Relaxed structures from a DFT study of these cases:
- B2H6 adsorbed on amorphous Al2O3 with 7.2 OH per nm²
- the reaction B2H6 → B2H6* (in which its B-H bond parts) on amorphous Al2O3 with 7.2 OH per nm²
- the reaction O-H* + B2H6 → O-B2H5* + H2 on amorphous Al2O3 with 7.2 OH per nm²

They can include metastable forms and reference structures, such as a clean host or a free molecule. Learned potentials proposed many of the starting structures, and made any amorphous part.

A slab (Al36H14O61), relaxed in r2SCAN+rVV10 with the first 52 atoms held:
111
Lattice="10.3634 0 0 -0.0736 10.699 0 0 0 30" pbc="T T F"
H 0.559 4.656 6
H 9.607 0.713 6.198
H 5.632 10.403 6.731
O 0.467 5.129 6.828
O 9.748 10.666 6.761
H 9.216 6.821 7.071
O 5.081 10.394 7.52
H 5.85 3.325 7.611
H 1.074 0.032 7.696
O 8.667 6.339 7.703
O 9.895 2.857 7.856
O 7.309 9.059 7.923
O 7.394 1.112 8.008
O 5.21 2.731 8.013
O 2.407 3.369 8.13
Al 9.449 4.684 8.081
Al 1.776 5.05 8.104
O 2.843 6.349 8.106
Al 8.641 10.293 8.097
O 1.708 0.529 8.281
Al 1.059 2.227 8.485
Al 5.694 1.061 8.626
O 7.882 4.029 8.639
O 9.609 8.793 8.656
Al 8.473 2.212 8.85
Al 5.698 9.097 8.78
Al 8.071 7.672 8.858
O 3.776 9.044 9.201
Al 3.864 3.176 9.336
O 0.419 4.942 9.326
O 9.387 0.712 9.424
Al 3.141 7.388 9.432
O 4.031 1.361 9.509
O 6.329 7.542 9.528
Al 2.936 10.63 9.5
O 5.972 10.427 9.972
Al 6.879 4.149 10.114
O 0.801 2.328 10.245
O 5.134 4.168 10.174
Al 10.305 8.272 10.16
O 1.593 7.613 10.329
O 9.011 7.104 10.36
O 7.605 2.534 10.503
O 2.728 4.054 10.619
Al 0.226 0.58 10.739
O 4.096 6.629 10.674
Al 0.954 4.024 10.782
O 1.936 10.629 10.955
O 7.274 5.504 11.122
Al 5.875 6.843 11.183
O 9.971 9.604 11.252
Al 4.009 4.947 11.604
Al 5.888 10.121 11.642
Al 8.892 5.934 11.701
O 10.053 4.546 11.951
Al 8.016 1.819 12.087
Al 1.987 7.265 12.084
O 9.743 1.325 12.216
O 6.374 8.449 12.193
O 4.389 10.534 12.499
O 6.889 0.555 12.575
O 2.479 5.649 12.571
O 5.235 5.971 12.621
O 0.265 7.423 12.662
Al 2.554 10.393 12.685
O 4.518 3.566 12.766
Al 10.095 9.124 12.898
O 2.735 8.532 13.062
O 7.635 3.124 13.178
O 2.313 1.423 13.327
O 8.61 5.928 13.51
O 0.882 10.224 13.529
Al 0.406 1.205 13.711
Al 3.496 2.589 13.829
Al 6.015 3.335 13.78
Al 9.674 4.361 13.809
Al 7.064 8.506 13.874
Al 5.347 0.235 14.04
O 8.815 8.626 13.968
O 0.305 2.915 14.337
Al 2.266 5.353 14.318
Al 5.129 6.141 14.326
O 5.075 1.912 14.5
O 0.547 5.512 14.526
Al 9.959 7.036 14.46
H 1.245 3.254 14.664
O 2.626 3.736 14.794
O 6.489 7.146 14.808
O 6.625 9.997 14.781
O 6.047 4.714 14.918
O 3.493 6.569 14.881
Al 2.846 8.333 14.931
O 3.896 9.979 14.908
O 9.437 0.913 14.956
Al 7.644 5.625 15.097
O 0.983 8.041 15.172
O 8.655 4.133 15.341
Al 8.05 10.654 15.65
Al 9.192 2.523 15.87
O 8.855 6.74 15.939
H 3.913 10.037 15.88
H 0.841 8.339 16.08
O 7.616 1.566 16.345
H 8.568 7.583 16.345
O 2.998 8.616 16.693
O 8.479 9.411 16.786
H 6.911 1.823 16.937
O 10.151 2.652 17.283
H 3.042 7.863 17.28
H 0.361 1.96 17.604
H 8.801 9.635 17.659
